Relaxed structures: Fd-3m LaMg2(100) on F-43m GaP(100)

4 cells of LaMg2(100) on 10 of GaP(100), with [01-1] along [02-1]; the film is strained by −1.9% and −1.9% in the plane and +1.3% along its normal. The learned potential PET-MAD placed the film on the substrate, for up to three pairs of terminations. DFT then relaxed up to 6 Å on each side of the interface, with the rest of the substrate held and the rest of the film rigid, and the same atoms of each slab alone.

The interface (70 Ga, 24 La, 48 Mg and 70 P atoms), relaxed in r2SCAN+rVV10:
212
Lattice="-3.8427 11.5282 0 -11.5282 -3.8427 0 0 0 44.8" pbc="T T F"
Ga -9.606 -1.92 6.972
Ga -5.764 1.923 6.972
Ga -9.606 5.766 6.972
Ga -1.921 5.766 6.972
Ga -5.764 9.609 6.972
P -5.759 -0.251 7.103
P -9.603 0.254 7.102
P -1.918 0.254 7.102
P -9.601 3.591 7.103
P -1.916 3.591 7.103
P -13.446 4.096 7.102
P -5.761 4.096 7.102
P -13.444 7.434 7.103
P -5.759 7.434 7.103
P -9.603 7.939 7.102
Ga -7.681 -0.001 8.549
Ga -11.523 3.842 8.549
Ga -3.838 3.842 8.549
Ga -15.366 7.685 8.549
Ga -7.681 7.685 8.549
Ga -11.525 -0.002 8.55
Ga -3.84 -0.002 8.55
Ga -7.683 3.841 8.55
Ga -11.525 7.684 8.55
Ga -3.84 7.684 8.55
P -11.521 -1.923 9.934
P -7.687 -1.923 9.933
P -11.53 1.92 9.933
P -7.679 1.92 9.934
P -3.845 1.92 9.933
P -11.521 5.762 9.934
P -7.687 5.763 9.933
P -3.836 5.762 9.934
P -7.679 9.605 9.934
P -3.845 9.605 9.933
Ga -9.602 -1.922 11.289
Ga -5.763 -1.921 11.282
Ga -13.445 1.921 11.289
Ga -9.605 1.922 11.282
Ga -5.759 1.921 11.289
Ga -1.92 1.922 11.282
Ga -13.448 5.765 11.282
Ga -9.602 5.763 11.289
Ga -5.763 5.765 11.282
Ga -5.759 9.606 11.289
P -9.607 0 12.642
P -5.764 0 12.642
P -1.921 0 12.642
P -13.449 3.843 12.642
P -9.607 3.843 12.642
P -5.764 3.843 12.642
P -1.921 3.843 12.642
P -13.449 7.685 12.642
P -9.607 7.685 12.642
P -5.764 7.685 12.642
Ga -11.528 0 14.001
Ga -7.685 0 14.001
Ga -3.843 0 14.001
Ga 0 0 14.001
Ga -11.528 3.843 14.001
Ga -7.685 3.843 14.001
Ga -3.843 3.843 14.001
Ga -11.528 7.685 14.001
Ga -7.685 7.685 14.001
Ga -3.843 7.685 14.001
P -11.528 -1.921 15.36
P -7.685 -1.921 15.36
P -11.528 1.921 15.36
P -7.685 1.921 15.36
P -3.843 1.921 15.36
P -11.528 5.764 15.36
P -7.685 5.764 15.36
P -3.843 5.764 15.36
P -7.685 9.607 15.36
P -3.843 9.607 15.36
Ga -9.607 -1.921 16.718
Ga -5.764 -1.921 16.718
Ga -9.607 1.921 16.718
Ga -5.764 1.921 16.718
Ga -1.921 1.921 16.718
Ga -13.449 5.764 16.718
Ga -9.607 5.764 16.718
Ga -5.764 5.764 16.718
Ga -1.921 5.764 16.718
Ga -5.764 9.607 16.718
P -9.607 0 18.077
P -5.764 0 18.077
P -1.921 0 18.077
P -13.449 3.843 18.077
P -9.607 3.843 18.077
P -5.764 3.843 18.077
P -1.921 3.843 18.077
P -13.449 7.685 18.077
P -9.607 7.685 18.077
P -5.764 7.685 18.077
Ga -11.525 -3.827 19.421
Ga -11.518 0.003 19.435
Ga -7.686 -0.011 19.442
Ga -3.847 -0.029 19.448
Ga -3.848 3.828 19.415
Ga -11.526 3.865 19.446
Ga -7.692 7.696 19.443
Ga -3.842 7.675 19.412
Ga -7.686 3.861 19.454
Ga -11.527 7.685 19.46
P -3.842 9.6 20.722
P -11.509 -1.909 20.786
P -7.731 -1.914 20.826
P -11.449 1.932 20.798
P -7.667 1.921 20.803
P -3.836 1.919 20.772
P -3.844 5.745 20.767
P -11.524 5.765 20.838
P -7.699 5.793 20.838
P -7.737 9.584 20.838
Ga -13.404 1.879 22.055
Ga -5.74 1.939 22.143
Ga -1.9 1.919 22.112
Ga -13.499 5.773 22.138
Ga -5.738 9.595 22.081
Ga -9.638 -1.906 22.234
Ga -5.843 -1.889 22.221
Ga -9.528 1.899 22.233
Ga -9.615 5.747 22.243
Ga -5.762 5.76 22.157
P -1.952 -0.031 23.435
P -13.472 3.803 23.446
P -13.75 7.663 23.513
P -5.632 7.752 23.535
P -5.814 0.061 23.612
P -5.615 3.834 23.577
P -1.871 3.829 23.562
P -9.638 -0.003 23.669
P -9.29 3.88 23.672
P -9.847 7.674 23.654
Mg -11.421 2.826 24.435
Mg -3.718 2.427 24.653
La -3.73 5.858 24.791
Ga -11.919 7.197 24.846
Ga -3.773 -0.431 24.87
Mg -7.684 8.052 24.868
Mg -7.83 1.168 25.001
Ga -11.572 0.037 25.123
Ga -7.281 3.867 25.272
La -0.307 0.418 25.698
Ga -4.703 8.719 25.651
Mg -13.287 4.899 25.833
La -6.425 -1.685 25.896
La -9.737 5.477 26.177
Mg -9.713 -0.768 27.057
Mg -4.243 1.06 27.227
Mg -10.871 2.098 27.195
Mg -5.252 3.838 27.246
Mg -6.251 6.764 27.194
Mg -6.967 9.761 27.206
Mg -12.546 7.492 27.438
La -1.735 3.529 27.805
La -7.608 1.627 28.394
La -3.877 9.169 28.36
La -9.277 7.52 28.648
Mg -10.893 -2.745 29.294
Mg -12.882 3.044 29.262
Mg -4.199 5.846 29.324
Mg -8.017 -1.766 29.392
Mg -5.156 -0.749 29.408
Mg -2.231 0.231 29.372
Mg -10.026 4.062 29.397
Mg -7.137 4.957 29.43
La -10.549 0.617 30.426
La -4.684 2.554 30.511
La -6.633 8.32 30.53
La -12.387 6.366 30.583
Mg -7.094 0.164 31.663
Mg -1.329 2.086 31.663
Mg -8.054 3.046 31.663
Mg -2.29 4.968 31.663
Mg -9.015 5.928 31.663
Mg -3.251 7.85 31.663
Mg -9.976 8.81 31.663
Mg -4.212 10.732 31.663
La -9.501 -2.237 32.689
La -3.737 -0.316 32.689
La -11.423 3.527 32.689
La -5.658 5.448 32.689
Mg -11.897 0.163 33.843
Mg -9.022 1.123 33.83
Mg -6.133 2.084 33.843
Mg -3.258 3.045 33.83
Mg -13.818 5.927 33.843
Mg -10.944 6.887 33.83
Mg -8.054 7.848 33.843
Mg -5.179 8.809 33.83
La -6.654 -1.286 34.994
La -0.89 0.635 34.994
La -8.575 4.478 34.994
La -2.811 6.399 34.994
Mg -9.971 -0.8 36.057
Mg -4.207 1.121 36.057
Mg -10.933 2.089 36.055
Mg -5.169 4.01 36.055
Mg -11.892 4.964 36.057
Mg -6.128 6.885 36.057
Mg -12.854 7.853 36.055
Mg -7.09 9.774 36.055
La -7.547 1.605 36.985
La -1.783 3.527 36.985
La -9.468 7.369 36.985
La -3.704 9.291 36.985
Mg -7.779 -1.672 38.014
Mg -2.014 0.249 38.014
Mg -9.7 4.092 38.014
Mg -3.936 6.013 38.014

The strained slab of Fd-3m LaMg2(100) alone (24 La and 48 Mg atoms), relaxed in r2SCAN+rVV10:
72
Lattice="-3.8427 11.5282 0 -11.5282 -3.8427 0 0 0 26.88" pbc="T T F"
Mg -11.243 3.414 6.69
Mg -10.981 6.688 7.147
Mg -12.182 0.321 7.247
Mg -8.94 1.252 7.188
La -6.612 -1.385 8.255
La -0.789 0.615 8.285
La -8.528 4.617 8.269
La -2.804 6.787 8.282
Mg -9.982 -0.8 9.223
Mg -4.198 1.156 9.168
Mg -5.098 4.069 9.182
Mg -6.131 6.978 9.25
Mg -7.065 9.78 9.194
Mg -12.873 7.816 9.303
Mg -10.935 2.119 9.414
Mg -11.888 4.993 9.392
La -7.558 1.609 10.304
La -9.499 7.428 10.328
La -1.76 3.556 10.386
La -3.724 9.324 10.456
Mg -5.188 -0.771 11.437
Mg -2.275 0.191 11.441
Mg -10.935 -2.706 11.472
Mg -8.044 -1.735 11.465
Mg -12.876 3.074 11.522
Mg -9.924 4.043 11.51
Mg -7.09 4.997 11.452
Mg -4.192 5.973 11.451
La -4.709 2.606 12.542
La -10.454 0.628 12.637
La -12.375 6.432 12.642
La -6.634 8.353 12.58
Mg -7.087 0.188 13.728
Mg -1.323 2.11 13.728
Mg -8.048 3.071 13.728
Mg -2.284 4.992 13.728
Mg -9.008 5.952 13.728
Mg -3.244 7.874 13.728
Mg -9.969 8.835 13.728
Mg -4.205 10.756 13.728
La -9.495 -2.213 14.754
La -3.731 -0.292 14.754
La -11.416 3.551 14.754
La -5.652 5.472 14.754
Mg -11.89 0.187 15.909
Mg -9.016 1.147 15.895
Mg -6.126 2.108 15.909
Mg -3.252 3.069 15.895
Mg -13.812 5.951 15.909
Mg -10.937 6.912 15.895
Mg -8.048 7.873 15.909
Mg -5.173 8.833 15.895
La -6.647 -1.262 17.06
La -0.883 0.659 17.06
La -8.569 4.502 17.06
La -2.805 6.423 17.06
Mg -9.965 -0.776 18.122
Mg -4.201 1.145 18.122
Mg -10.926 2.113 18.12
Mg -5.162 4.034 18.12
Mg -11.886 4.988 18.122
Mg -6.122 6.909 18.122
Mg -12.848 7.877 18.12
Mg -7.084 9.798 18.12
La -7.54 1.63 19.05
La -1.776 3.551 19.05
La -9.461 7.394 19.05
La -3.697 9.315 19.05
Mg -7.772 -1.648 20.08
Mg -2.008 0.273 20.08
Mg -9.694 4.116 20.08
Mg -3.929 6.037 20.08

The interface (70 Ga, 24 La, 48 Mg and 70 P atoms), relaxed in r2SCAN+rVV10:
212
Lattice="-3.8427 11.5282 0 -11.5282 -3.8427 0 0 0 44.8" pbc="T T F"
P -5.761 -0.011 6.554
P -9.604 3.831 6.554
P -1.919 3.831 6.554
P -13.447 7.674 6.554
P -5.761 7.674 6.554
Ga -7.219 -0.002 8.247
Ga -11.062 3.841 8.247
Ga -3.376 3.841 8.247
Ga -14.904 7.684 8.247
Ga -7.219 7.684 8.247
Ga -11.995 -0.001 8.251
Ga -4.31 -0.001 8.251
Ga -8.153 3.842 8.251
Ga -11.995 7.685 8.251
Ga -4.31 7.685 8.251
P -11.526 -1.923 9.529
P -7.686 -1.92 9.529
P -11.528 1.922 9.529
P -7.683 1.92 9.529
P -3.843 1.922 9.529
P -11.526 5.763 9.529
P -7.686 5.765 9.529
P -3.841 5.763 9.529
P -7.683 9.605 9.529
P -3.843 9.608 9.529
Ga -9.606 -1.896 10.909
Ga -13.448 1.947 10.909
Ga -9.606 1.894 10.907
Ga -5.763 1.947 10.909
Ga -1.92 1.894 10.907
Ga -13.448 5.737 10.907
Ga -5.763 5.737 10.907
Ga -9.606 5.79 10.909
Ga -9.606 9.58 10.907
Ga -5.763 9.632 10.909
P -9.608 -0.001 12.278
P -5.765 -0.001 12.251
P -1.922 -0.001 12.278
P -13.45 3.842 12.278
P -9.608 3.842 12.251
P -5.765 3.842 12.278
P -1.922 3.842 12.251
P -13.451 7.685 12.251
P -9.608 7.685 12.278
P -5.765 7.685 12.251
Ga -11.528 0 13.617
Ga -7.685 0 13.617
Ga -3.843 0 13.617
Ga 0 0 13.617
Ga -11.528 3.843 13.617
Ga -7.685 3.843 13.617
Ga -3.843 3.843 13.617
Ga -11.528 7.685 13.617
Ga -7.685 7.685 13.617
Ga -3.843 7.685 13.617
P -11.528 -1.921 14.976
P -7.685 -1.921 14.976
P -11.528 1.921 14.976
P -7.685 1.921 14.976
P -3.843 1.921 14.976
P -11.528 5.764 14.976
P -7.685 5.764 14.976
P -3.843 5.764 14.976
P -7.685 9.607 14.976
P -3.843 9.607 14.976
Ga -9.607 -1.921 16.335
Ga -5.764 -1.921 16.335
Ga -9.607 1.921 16.335
Ga -5.764 1.921 16.335
Ga -1.921 1.921 16.335
Ga -13.449 5.764 16.335
Ga -9.607 5.764 16.335
Ga -5.764 5.764 16.335
Ga -1.921 5.764 16.335
Ga -5.764 9.607 16.335
P -9.607 0 17.693
P -5.764 0 17.693
P -1.921 0 17.693
P -13.449 3.843 17.693
P -9.607 3.843 17.693
P -5.764 3.843 17.693
P -1.921 3.843 17.693
P -13.449 7.685 17.693
P -9.607 7.685 17.693
P -5.764 7.685 17.693
Ga -11.528 0 19.052
Ga -7.685 0 19.052
Ga -3.843 0 19.052
Ga 0 0 19.052
Ga -11.528 3.843 19.052
Ga -7.685 3.843 19.052
Ga -3.843 3.843 19.052
Ga -11.528 7.685 19.052
Ga -7.685 7.685 19.052
Ga -3.843 7.685 19.052
P -11.584 -1.921 20.38
P -7.713 -1.943 20.398
P -11.558 1.915 20.387
P -7.701 1.939 20.391
P -3.83 1.94 20.408
P -11.51 5.772 20.432
P -3.942 5.776 20.434
P -7.577 9.595 20.362
P -7.675 5.76 20.466
P -3.777 9.599 20.455
Ga -9.528 9.565 21.584
Ga -9.697 -1.979 21.723
Ga -9.628 1.9 21.725
Ga -5.774 2.081 21.726
Ga -1.992 5.741 21.707
Ga -1.918 1.939 21.829
Ga -9.607 5.686 21.803
Ga -5.706 9.624 21.816
Ga -13.373 5.781 21.867
Ga -5.812 5.749 21.954
P -5.682 0.016 22.789
P -9.7 -0.042 23.04
P -13.206 3.755 23.126
P -2.119 3.89 23.12
P -9.523 7.732 23.128
P -1.838 -0.003 23.179
P -9.638 3.703 23.233
P -13.47 7.75 23.241
P -5.839 3.817 23.343
P -5.764 7.766 23.264
Ga -7.55 -0.288 24.017
Ga -3.938 0.321 24.243
Ga -11.459 8.647 24.171
Ga -11.692 0.411 24.331
Ga -3.592 7.677 24.342
Ga -11.535 2.924 24.765
Ga -7.758 3.581 24.806
Ga -3.921 3.65 24.811
Ga -7.717 7.774 24.751
Ga -3.868 11.438 24.825
La -10.294 5.678 25.299
P -12.115 -1.564 25.736
P -7.699 1.247 25.878
P -3.952 5.989 25.927
P -7.838 10.053 26.006
La -9.375 -1.129 26.197
P -11.415 8.014 26.416
La -5.205 8.752 26.502
La -3.117 1.369 26.788
Mg -13.531 6.343 26.836
Mg -7.287 5.44 27.005
Mg -13.347 3.277 27.146
Mg -6.08 -0.571 27.334
Mg -8.876 8.075 27.431
Mg -12.384 0.292 27.513
Mg -6.341 2.55 27.555
Mg -11.586 -3.164 27.743
La -9.776 2.698 27.702
La -4.108 4.821 28.42
La -6.725 10.396 28.857
La -11.933 8.512 29.055
Mg -9.524 5.953 29.506
Mg -12.403 5.043 29.559
Mg -6.686 7.079 29.637
Mg -3.797 8.107 29.648
Mg -10.515 -0.637 29.679
Mg -7.727 0.429 29.678
Mg -4.872 1.357 29.826
Mg -1.873 2.243 29.832
La -12.896 1.777 30.671
La -7.207 3.73 30.78
La -14.844 7.482 30.779
La -9.191 9.431 30.813
Mg -8.628 -1.578 31.956
Mg -2.864 0.343 31.956
Mg -9.589 1.304 31.956
Mg -3.825 3.225 31.956
Mg -10.55 4.186 31.956
Mg -4.786 6.107 31.956
Mg -11.51 7.068 31.956
Mg -5.746 8.989 31.956
La -11.991 -1.098 33.066
La -6.227 0.823 33.066
La -13.912 4.666 33.066
La -8.148 6.587 33.066
Mg -11.51 2.264 34.145
Mg -8.631 3.22 34.145
Mg -5.746 4.185 34.145
Mg -2.867 5.141 34.145
Mg -13.431 8.028 34.145
Mg -10.552 8.984 34.145
Mg -7.667 9.949 34.145
Mg -4.788 10.905 34.145
La -9.115 -0.138 35.339
La -3.351 1.783 35.339
La -11.036 5.626 35.339
La -5.272 7.547 35.339
Mg -11.511 -2.556 36.33
Mg -5.747 -0.635 36.33
Mg -12.482 0.355 36.332
Mg -6.718 2.277 36.332
Mg -13.432 3.208 36.33
Mg -7.668 5.129 36.33
Mg -14.403 6.119 36.332
Mg -8.639 8.041 36.332
La -10.08 2.733 37.388
La -4.316 4.654 37.388
La -12.001 8.497 37.388
La -6.237 10.418 37.388
Mg -10.55 -0.623 38.43
Mg -7.676 0.333 38.429
Mg -4.786 1.298 38.43
Mg -1.912 2.255 38.429
Mg -12.472 5.141 38.43
Mg -9.597 6.097 38.429
Mg -6.708 7.063 38.43
Mg -3.833 8.019 38.429

The strained slab of Fd-3m LaMg2(100) alone (24 La and 48 Mg atoms), relaxed in r2SCAN+rVV10:
72
Lattice="-3.8427 11.5282 0 -11.5282 -3.8427 0 0 0 25.6" pbc="T T F"
La -9.179 0.236 6.882
La -3.165 1.41 6.884
La -10.85 5.25 6.884
La -5.34 7.93 6.881
Mg -11.367 -2.531 7.694
Mg -5.766 -0.664 7.695
Mg -12.509 0.356 7.689
Mg -6.585 2.33 7.689
Mg -13.453 3.179 7.695
Mg -7.524 5.156 7.694
Mg -14.27 6.173 7.689
Mg -8.668 8.04 7.689
La -10.021 2.76 8.715
La -6.178 10.447 8.715
La -4.253 4.676 8.859
La -11.938 8.519 8.859
Mg -10.495 -0.571 9.911
Mg -7.642 0.381 9.911
Mg -4.711 1.287 9.91
Mg -1.855 2.238 9.91
Mg -12.396 5.129 9.91
Mg -9.541 6.08 9.91
Mg -6.652 7.115 9.91
Mg -3.799 8.066 9.91
La -12.933 1.783 11.019
La -7.105 3.725 11.021
La -14.79 7.568 11.022
La -9.09 9.468 11.02
Mg -8.577 -1.568 12.151
Mg -2.812 0.353 12.151
Mg -9.537 1.314 12.151
Mg -3.773 3.235 12.151
Mg -10.498 4.196 12.151
Mg -4.734 6.117 12.151
Mg -11.459 7.078 12.151
Mg -5.695 8.999 12.151
La -11.939 -1.088 13.26
La -6.175 0.833 13.26
La -13.86 4.676 13.26
La -8.096 6.597 13.26
Mg -11.458 2.273 14.339
Mg -8.579 3.229 14.339
Mg -5.694 4.195 14.339
Mg -2.815 5.151 14.339
Mg -13.38 8.037 14.339
Mg -10.5 8.994 14.339
Mg -7.616 9.959 14.339
Mg -4.736 10.915 14.339
La -9.063 -0.128 15.534
La -3.299 1.793 15.534
La -10.985 5.636 15.534
La -5.221 7.557 15.534
Mg -11.459 -2.546 16.524
Mg -5.695 -0.625 16.524
Mg -12.43 0.365 16.526
Mg -6.666 2.286 16.526
Mg -13.381 3.218 16.524
Mg -7.617 5.139 16.524
Mg -14.352 6.129 16.526
Mg -8.588 8.051 16.526
La -10.028 2.743 17.582
La -4.264 4.664 17.582
La -11.949 8.507 17.582
La -6.185 10.428 17.582
Mg -10.499 -0.613 18.625
Mg -7.624 0.343 18.623
Mg -4.734 1.308 18.625
Mg -1.86 2.265 18.623
Mg -12.42 5.151 18.625
Mg -9.546 6.107 18.623
Mg -6.656 7.072 18.625
Mg -3.782 8.029 18.623

The interface (70 Ga, 24 La, 48 Mg and 70 P atoms), relaxed in r2SCAN+rVV10:
212
Lattice="-3.8427 11.5282 0 -11.5282 -3.8427 0 0 0 46.08" pbc="T T F"
P -5.761 -0.011 6.902
P -9.604 3.831 6.902
P -1.919 3.831 6.902
P -13.447 7.674 6.902
P -5.761 7.674 6.902
Ga -11.995 -0.001 8.599
Ga -7.219 -0.002 8.595
Ga -4.31 -0.001 8.599
Ga -11.062 3.841 8.595
Ga -8.153 3.842 8.599
Ga -3.376 3.841 8.595
Ga -14.904 7.684 8.595
Ga -11.995 7.685 8.599
Ga -7.219 7.684 8.595
Ga -4.31 7.685 8.599
P -11.526 -1.923 9.876
P -7.686 -1.92 9.877
P -11.528 1.922 9.877
P -7.683 1.92 9.876
P -3.843 1.922 9.877
P -11.526 5.763 9.876
P -7.686 5.765 9.877
P -3.841 5.763 9.876
P -7.683 9.605 9.876
P -3.843 9.608 9.877
Ga -9.606 -1.896 11.257
Ga -13.448 1.947 11.257
Ga -9.606 1.894 11.255
Ga -5.763 1.947 11.257
Ga -1.92 1.894 11.255
Ga -13.448 5.737 11.255
Ga -5.763 5.737 11.255
Ga -9.606 5.79 11.257
Ga -9.606 9.58 11.255
Ga -5.763 9.632 11.257
P -9.608 -0.001 12.626
P -5.765 -0.001 12.599
P -1.922 -0.001 12.626
P -13.45 3.842 12.626
P -9.608 3.842 12.599
P -5.765 3.842 12.626
P -1.922 3.842 12.599
P -13.451 7.685 12.599
P -9.608 7.685 12.626
P -5.765 7.685 12.599
Ga -11.528 0 13.965
Ga -7.685 0 13.965
Ga -3.843 0 13.965
Ga 0 0 13.965
Ga -11.528 3.843 13.965
Ga -7.685 3.843 13.965
Ga -3.843 3.843 13.965
Ga -11.528 7.685 13.965
Ga -7.685 7.685 13.965
Ga -3.843 7.685 13.965
P -11.528 -1.921 15.324
P -7.685 -1.921 15.324
P -11.528 1.921 15.324
P -7.685 1.921 15.324
P -3.843 1.921 15.324
P -11.528 5.764 15.324
P -7.685 5.764 15.324
P -3.843 5.764 15.324
P -7.685 9.607 15.324
P -3.843 9.607 15.324
Ga -9.607 -1.921 16.682
Ga -5.764 -1.921 16.682
Ga -9.607 1.921 16.682
Ga -5.764 1.921 16.682
Ga -1.921 1.921 16.682
Ga -13.449 5.764 16.682
Ga -9.607 5.764 16.682
Ga -5.764 5.764 16.682
Ga -1.921 5.764 16.682
Ga -5.764 9.607 16.682
P -9.607 0 18.041
P -5.764 0 18.041
P -1.921 0 18.041
P -13.449 3.843 18.041
P -9.607 3.843 18.041
P -5.764 3.843 18.041
P -1.921 3.843 18.041
P -13.449 7.685 18.041
P -9.607 7.685 18.041
P -5.764 7.685 18.041
Ga -11.528 0 19.4
Ga -7.685 0 19.4
Ga -3.843 0 19.4
Ga 0 0 19.4
Ga -11.528 3.843 19.4
Ga -7.685 3.843 19.4
Ga -3.843 3.843 19.4
Ga -11.528 7.685 19.4
Ga -7.685 7.685 19.4
Ga -3.843 7.685 19.4
P -11.455 -1.915 20.726
P -7.7 1.902 20.701
P -3.844 5.778 20.71
P -7.675 -1.925 20.796
P -11.473 1.914 20.758
P -3.876 1.913 20.75
P -11.587 5.758 20.782
P -7.726 5.768 20.763
P -7.66 9.616 20.779
P -3.829 9.614 20.806
Ga -1.872 1.909 21.977
Ga -13.444 1.976 22.016
Ga -9.528 1.834 22.134
Ga -5.85 1.863 22.09
Ga -9.677 5.71 22.132
Ga -5.756 5.801 22.054
Ga -9.591 -1.985 22.201
Ga -13.463 5.827 22.248
Ga -9.569 9.603 22.152
Ga -5.753 9.666 22.178
P -5.818 3.851 23.329
P -1.934 3.863 23.269
P -1.875 0.137 23.477
P -9.551 3.733 23.487
P -13.405 3.78 23.527
P -9.693 7.649 23.483
P -5.685 7.686 23.481
P -9.44 -0.063 23.602
P -5.812 0.004 23.56
P -13.559 7.724 23.709
Ga -3.87 3.499 24.522
Ga -11.556 0.126 24.564
Ga -3.824 0.746 24.607
Ga -7.663 7.222 24.636
Ga -11.477 3.19 24.757
Ga -7.597 4.324 24.775
Ga -3.755 7.54 24.954
Ga -11.592 7.836 25.097
Ga -7.533 -0.408 25.247
Ga -0.288 0.278 25.281
P -4.16 5.4 26.183
Mg -14.049 5.909 26.196
Mg -9.217 9.078 26.162
Mg -13.163 1.322 26.407
P -12.086 -1.148 26.609
P -3.538 -0.425 26.639
Mg -8.664 5.959 26.639
La -9.723 1.406 26.735
P -10.858 4.32 26.751
La -5.875 8.544 26.852
P -7.305 3.206 26.986
La -4.326 2.46 27.303
La -11.424 6.82 27.972
Mg -10.326 -2.591 28.105
Mg -7.572 -1.225 28.083
Mg -1.667 0.304 28.297
Mg -6.349 5.21 28.408
Mg -12.22 3.283 28.628
Mg -3.474 6.157 28.577
Mg -4.744 -0.69 28.772
Mg -9.221 4.166 28.751
La -12.542 -0.219 29.424
La -6.992 1.956 29.71
La -14.651 5.725 29.728
La -8.733 7.532 29.735
Mg -9.319 -0.572 30.58
Mg -3.557 1.356 30.699
Mg -4.471 4.206 30.695
Mg -5.465 7.102 30.68
Mg -6.435 9.952 30.704
Mg -10.286 2.242 30.754
Mg -12.249 8.145 30.838
Mg -11.241 5.176 30.906
La -11.764 -2.976 31.629
La -5.978 -1.086 31.785
La -13.638 2.805 31.801
La -7.877 4.692 31.899
Mg -11.24 0.38 32.996
Mg -8.358 1.341 32.996
Mg -5.476 2.302 32.996
Mg -2.594 3.263 32.996
Mg -13.162 6.145 32.996
Mg -10.28 7.105 32.996
Mg -7.398 8.066 32.996
Mg -4.515 9.027 32.996
La -8.842 -2.016 34.022
La -3.078 -0.095 34.022
La -10.763 3.748 34.022
La -4.999 5.669 34.022
Mg -12.2 -1.54 35.176
Mg -6.436 0.381 35.176
Mg -13.165 1.348 35.163
Mg -7.401 3.269 35.163
Mg -14.121 4.224 35.176
Mg -8.357 6.145 35.176
Mg -15.086 7.112 35.163
Mg -9.322 9.033 35.163
La -9.816 0.899 36.327
La -4.052 2.821 36.327
La -11.737 6.663 36.327
La -5.973 8.585 36.327
Mg -10.274 -2.503 37.39
Mg -7.398 -1.546 37.388
Mg -4.51 -0.581 37.39
Mg -1.634 0.376 37.388
Mg -12.195 3.261 37.39
Mg -9.319 4.218 37.388
Mg -6.431 5.183 37.39
Mg -3.555 6.14 37.388
La -12.665 -0.122 38.318
La -6.901 1.8 38.318
La -14.586 5.642 38.318
La -8.822 7.564 38.318
Mg -10.182 2.031 39.347
Mg -4.418 3.952 39.347
Mg -12.103 7.795 39.347
Mg -6.339 9.716 39.347
